Relaxed structures: Fm-3m KCl(110) on Pnma GeSe(001)

3 cells of KCl(110) on 2 of GeSe(001), with [1-1-2] along [010]; the film is strained by +0.9% and −0.9% in the plane and +0.0% along its normal. The learned potential PET-MAD placed the film on the substrate, for up to three pairs of terminations. DFT then relaxed up to 6 Å on each side of the interface, with the rest of the substrate held and the rest of the film rigid, and the same atoms of each slab alone.

The strained slab of Fm-3m KCl(110) alone (27 Cl and 27 K atoms), relaxed in r2SCAN+rVV10:
54
Lattice="7.5709 0 0 0 10.9043 0 0 0 30.72" pbc="T T F"
Cl 1.682 1.51 6.583
Cl 4.196 5.151 6.576
K 1.668 6.965 6.642
Cl 6.73 8.778 6.58
K 6.72 3.326 6.651
K 4.2 10.593 6.658
Cl 5.463 1.512 8.745
K 2.944 3.332 8.7
Cl 0.413 5.143 8.74
K 5.468 6.958 8.699
Cl 2.941 8.776 8.746
K 0.422 10.595 8.709
Cl 1.683 1.509 10.952
K 6.73 3.325 10.973
Cl 4.206 5.142 10.952
K 1.685 6.956 10.971
Cl 6.729 8.777 10.954
K 4.207 10.591 10.973
Cl 5.468 1.506 13.156
K 2.945 3.323 13.156
Cl 0.421 5.141 13.156
K 5.468 6.958 13.156
Cl 2.945 8.775 13.156
K 0.421 10.593 13.156
Cl 1.683 1.506 15.363
K 6.73 3.323 15.363
Cl 4.207 5.141 15.363
K 1.683 6.958 15.363
Cl 6.73 8.775 15.363
K 4.207 10.593 15.363
Cl 5.468 1.506 17.57
K 2.945 3.323 17.57
Cl 0.421 5.141 17.57
K 5.468 6.958 17.57
Cl 2.945 8.775 17.57
K 0.421 10.593 17.57
Cl 1.683 1.506 19.777
K 6.73 3.323 19.777
Cl 4.207 5.141 19.777
K 1.683 6.958 19.777
Cl 6.73 8.775 19.777
K 4.207 10.593 19.777
Cl 5.471 1.504 22.008
K 2.95 3.325 22.017
Cl 0.424 5.139 22.008
K 5.474 6.96 22.017
Cl 2.947 8.774 22.008
K 0.427 10.595 22.017
Cl 1.691 1.507 24.144
K 6.731 3.318 24.092
Cl 4.214 5.142 24.144
K 1.683 6.953 24.092
Cl 6.738 8.777 24.144
K 4.207 10.588 24.092
